Relaxed structures from a DFT study of interstitial F in amorphous In-Ga-Zn oxide (In:Ga:Zn = 1:2:1)

They can include metastable forms and reference structures, such as a clean host or a free molecule. Learned potentials proposed many of the starting structures, and made any amorphous part.

A periodic cell (FGa36In18O99Zn18, charge -1), relaxed in r2SCAN:
172
Lattice="12.8631 0 0 0 12.8631 0 0 0 12.8631" pbc="T T T"
O 5.219 12.332 0.152
In 4.006 1.169 0.34
O 3.565 5.006 0.341
Ga 1.965 5.973 0.285
O 9.816 5.079 0.365
In 3.108 9.652 0.422
O 7.092 9.819 0.378
O 12.516 9.774 0.402
O 6.738 4.975 0.536
O 11.973 7.139 0.584
O 2.031 7.804 0.559
Zn 0.225 1.808 0.703
O 8.245 7.33 0.681
O 12.025 3.789 0.811
Ga 10.255 2.892 0.864
O 2.169 2.176 1.092
Ga 6.698 3.174 1.199
In 6.255 8.195 1.268
Ga 0.398 8.377 1.286
O 4.856 2.791 1.357
O 0.218 12.524 1.449
O 11.311 1.536 1.601
O 8.492 2.661 1.574
Ga 3.065 3.71 1.663
In 10.175 6.844 1.72
Ga 5.028 11.557 1.797
O 9.819 11.851 1.773
O 1.54 5.031 1.853
O 4.717 9.71 1.925
O 3.471 12.698 2.038
O 1.974 10.262 2.089
Ga 12.701 4.504 2.384
Ga 1.722 12.03 2.396
Ga 11.417 12.694 2.415
O 10.293 8.677 2.783
O 6.241 12.227 2.916
O 6.011 7.198 3.023
O 11.519 5.738 3.103
O 0.332 8.325 3.092
In 8.23 11.647 3.163
O 6.665 3.706 3.277
Zn 7.039 5.608 3.257
O 8.861 6.321 3.316
Zn 2.98 1.398 3.4
Zn 8.393 2.407 3.517
O 3.259 3.366 3.512
Ga 11.703 9.361 3.713
O 7.312 9.691 3.736
O 1.493 0.288 3.805
O 0.149 3.312 3.755
Zn 8.722 8.319 3.814
Zn 1.99 9.251 3.771
O 11.944 11.173 3.789
O 11.18 0.65 4.083
O 10.002 3.381 4.104
In 5.226 8.984 4.078
O 8.269 0.649 4.183
O 3.38 8.014 4.156
Ga 11.547 2.405 4.43
Ga 9.9 5.202 4.435
Zn 12.62 6.678 4.595
Zn 5.333 12.349 4.636
In 5.128 3.313 4.652
Zn 1.79 3.998 4.705
O 4.41 1.234 4.832
O 4.235 10.755 4.843
O 9.387 10.954 4.874
O 1.446 5.864 5.092
Zn 0.759 12.216 5.229
Ga 3.05 6.708 5.348
O 12.035 8.461 5.324
Ga 10.74 12.116 5.257
O 4.268 5.291 5.389
O 1.595 10.322 5.352
O 8.225 5.088 5.479
O 11.105 5.733 5.726
O 8.974 8.244 5.834
O 6.231 8.408 5.946
In 7.769 10.053 5.905
Ga 7.982 0.56 6.029
O 6.711 11.939 5.966
O 7.229 2.301 6.154
O 11.912 2.291 6.236
O 2.158 2.67 6.188
Ga 3.122 10.866 6.408
Ga 3.452 1.336 6.467
In 7.608 6.771 6.476
O 12.16 12.132 6.514
O 9.774 0.342 6.6
Zn 0.252 9.773 6.575
O 2.35 12.647 6.591
Zn 10.707 7.977 6.666
O 4.815 3.133 6.811
Zn 8.443 3.672 6.774
O 3.337 7.586 7.053
Ga 0.636 2.71 7.182
Ga 4.575 4.944 7.184
Ga 11.435 0.883 7.427
Ga 11.247 5.02 7.427
O 5.981 6.029 7.567
O 4.547 10.562 7.616
O 4.695 0.632 7.701
In 5.171 8.578 7.712
Ga 6.12 2.03 7.751
O 0.054 4.321 7.778
O 11.759 9.357 7.781
Ga 6.017 11.812 7.925
O 7.298 0.46 7.954
O 9.89 3.912 7.969
O 7.265 10.223 7.954
O 1.734 10.501 7.969
O 0.376 1.198 8.182
O 11.037 6.714 8.205
Ga 1.275 12.406 8.275
F 7.121 3.754 8.428
O 8.387 6.711 8.412
O 3.521 5.233 8.663
Ga 2.738 6.921 8.687
Zn 8.941 0.349 8.942
O 1.01 6.592 8.975
Zn 12.452 7.806 9.025
O 10.683 1.311 9.117
O 9.755 11.459 9.113
Ga 11.409 10.496 9.209
Ga 8.526 10.098 9.297
O 5.396 2.307 9.506
O 5.679 7.757 9.533
O 12.7 11.837 9.48
In 6.836 5.954 9.558
Ga 9.709 7.138 9.602
O 2.569 12.73 9.568
Ga 4.341 0.54 9.739
O 2.046 3.104 9.728
O 9.95 8.985 9.653
In 0.726 4.663 9.77
O 5.642 12.095 9.829
Zn 3.864 3.616 9.919
In 9.875 3.194 9.987
O 3.055 8.277 9.965
In 1.87 10.095 10.003
O 8.165 1.819 10.148
O 12.688 9.316 10.287
Zn 11.71 0.493 10.523
O 11.67 4.106 10.469
Ga 6.739 3.074 10.631
Zn 1.79 1.428 10.655
O 7.438 9.778 10.693
O 8.095 4.479 10.798
O 5.423 4.655 10.79
O 11.023 6.874 10.902
Ga 4.689 8.286 10.931
O 8.207 7.063 11.044
O 3.705 1.517 11.24
O 0.952 5.489 11.741
In 6.289 11.203 11.676
O 0.334 0.912 11.761
O 4.537 9.855 11.775
O 11.088 11.939 11.788
In 11.442 8.671 11.86
O 1.998 10.83 11.912
Ga 8.342 1.296 11.975
O 9.941 2.225 12.024
Ga 8.169 8.722 12.098
In 11.728 5.313 12.168
O 8.193 12.359 12.179
O 6.773 2.256 12.349
Ga 8.27 5.679 12.394
O 5.192 7.241 12.423
In 0.175 11.647 12.406
Ga 5.182 5.395 12.482
O 9.73 9.599 12.501
Ga 9.669 11.421 12.819

A periodic cell (FGa36In18O99Zn18, charge -1), relaxed in HSE06:
172
Lattice="12.8631 0 0 0 12.8631 0 0 0 12.8631" pbc="T T T"
O 5.232 12.335 0.144
In 4.034 1.173 0.337
O 3.552 5.009 0.349
Ga 1.946 5.966 0.292
O 9.8 5.153 0.355
In 3.092 9.642 0.413
O 7.068 9.828 0.358
O 12.522 9.763 0.393
O 6.725 4.986 0.542
O 11.944 7.151 0.591
O 2.019 7.795 0.565
Zn 0.234 1.769 0.697
O 8.21 7.354 0.682
O 11.963 3.791 0.83
Ga 10.254 2.836 0.878
O 2.18 2.165 1.071
Ga 6.704 3.182 1.186
In 6.225 8.212 1.238
Ga 0.385 8.365 1.285
O 4.865 2.792 1.353
O 0.228 12.5 1.45
O 11.325 1.495 1.583
O 8.492 2.689 1.593
Ga 3.047 3.702 1.65
In 10.151 6.841 1.731
O 1.512 5.006 1.84
Ga 5.04 11.553 1.781
O 9.804 11.85 1.775
O 4.709 9.718 1.908
O 3.483 12.699 2.018
O 1.993 10.267 2.08
Ga 12.67 4.499 2.385
Ga 1.739 12.029 2.386
Ga 11.42 12.666 2.419
O 10.293 8.663 2.789
O 6.25 12.218 2.902
O 5.995 7.226 2.989
O 11.508 5.745 3.105
O 0.336 8.342 3.085
Zn 7.021 5.632 3.187
In 8.231 11.665 3.177
O 6.643 3.729 3.292
O 8.848 6.318 3.331
Zn 2.999 1.382 3.39
Zn 8.374 2.427 3.539
O 3.241 3.362 3.495
Ga 11.704 9.351 3.709
O 7.312 9.704 3.748
O 1.512 0.269 3.802
O 0.126 3.309 3.754
Zn 8.722 8.33 3.825
Zn 2.001 9.254 3.764
O 11.92 11.164 3.776
O 11.177 0.647 4.076
O 9.999 3.383 4.114
In 5.237 8.991 4.072
O 8.254 0.66 4.193
O 3.395 8.026 4.179
Ga 11.534 2.399 4.44
Ga 9.893 5.202 4.451
In 5.087 3.341 4.626
Zn 12.611 6.666 4.608
Zn 5.354 12.356 4.626
Zn 1.77 3.985 4.698
O 4.414 1.248 4.825
O 4.253 10.759 4.832
O 9.373 10.974 4.88
O 1.451 5.859 5.079
Ga 10.746 12.112 5.249
Zn 0.792 12.218 5.247
Ga 3.047 6.704 5.341
O 12.039 8.461 5.32
O 4.267 5.296 5.38
O 1.617 10.317 5.364
O 8.261 5.108 5.527
O 11.125 5.702 5.727
O 8.977 8.26 5.846
O 6.24 8.413 5.942
In 7.763 10.06 5.903
Ga 7.997 0.55 6.042
O 6.718 11.945 5.967
O 7.282 2.288 6.209
O 11.921 2.275 6.237
O 2.163 2.668 6.202
Ga 3.15 10.866 6.398
Ga 3.459 1.331 6.458
In 7.625 6.788 6.488
O 12.163 12.121 6.496
O 9.785 0.329 6.61
Zn 0.274 9.762 6.579
O 2.372 12.636 6.593
Zn 10.717 7.999 6.677
O 4.855 3.151 6.777
Zn 8.451 3.691 6.813
O 3.318 7.564 7.058
Ga 0.636 2.699 7.188
Ga 4.607 4.951 7.167
Ga 11.45 0.865 7.425
Ga 11.251 5.015 7.434
O 5.97 6.086 7.556
O 4.572 10.533 7.593
O 4.705 0.649 7.689
Ga 6.128 2.019 7.741
In 5.153 8.537 7.686
O 0.044 4.293 7.81
O 11.796 9.334 7.792
O 7.299 10.245 7.945
Ga 6.032 11.794 7.929
O 7.298 0.435 7.971
O 9.908 3.91 7.999
O 1.762 10.506 7.995
O 0.386 1.175 8.166
O 11.016 6.706 8.198
Ga 1.306 12.398 8.297
F 7.098 3.818 8.438
O 8.375 6.709 8.423
O 3.548 5.221 8.642
Ga 2.726 6.883 8.684
Zn 8.963 0.35 8.919
O 1.005 6.559 8.996
O 10.702 1.306 9.119
Zn 12.423 7.753 9.075
O 9.782 11.458 9.128
Ga 11.418 10.477 9.199
Ga 8.536 10.113 9.296
O 5.41 2.321 9.493
O 5.668 7.778 9.527
O 12.715 11.81 9.476
In 6.822 5.979 9.559
Ga 9.696 7.145 9.604
O 9.946 8.985 9.624
O 2.59 12.8 9.554
Ga 4.359 0.558 9.732
O 2.045 3.136 9.79
In 0.697 4.648 9.805
O 5.627 12.089 9.823
Zn 3.873 3.629 9.908
In 9.887 3.187 9.995
O 3.034 8.236 9.97
In 1.822 10.018 10.002
O 8.175 1.848 10.129
O 12.663 9.295 10.3
Zn 11.73 0.455 10.511
O 11.651 4.114 10.503
Ga 6.748 3.106 10.619
Zn 1.821 1.436 10.679
O 7.448 9.804 10.689
O 8.085 4.509 10.803
O 5.422 4.675 10.794
O 11.038 6.892 10.884
Ga 4.667 8.28 10.923
O 8.206 7.089 11.044
O 3.743 1.52 11.249
In 6.272 11.199 11.661
O 0.353 0.886 11.758
O 0.913 5.491 11.766
O 4.523 9.841 11.78
O 11.101 11.941 11.812
Ga 8.327 1.297 11.942
In 11.424 8.672 11.878
O 1.978 10.789 11.883
O 9.915 2.228 12.032
Ga 8.159 8.742 12.096
In 11.696 5.326 12.186
O 8.194 12.367 12.162
O 6.784 2.278 12.334
Ga 8.253 5.71 12.389
O 5.172 7.238 12.415
In 0.182 11.633 12.411
Ga 5.168 5.397 12.488
O 9.722 9.614 12.489
Ga 9.664 11.435 12.816
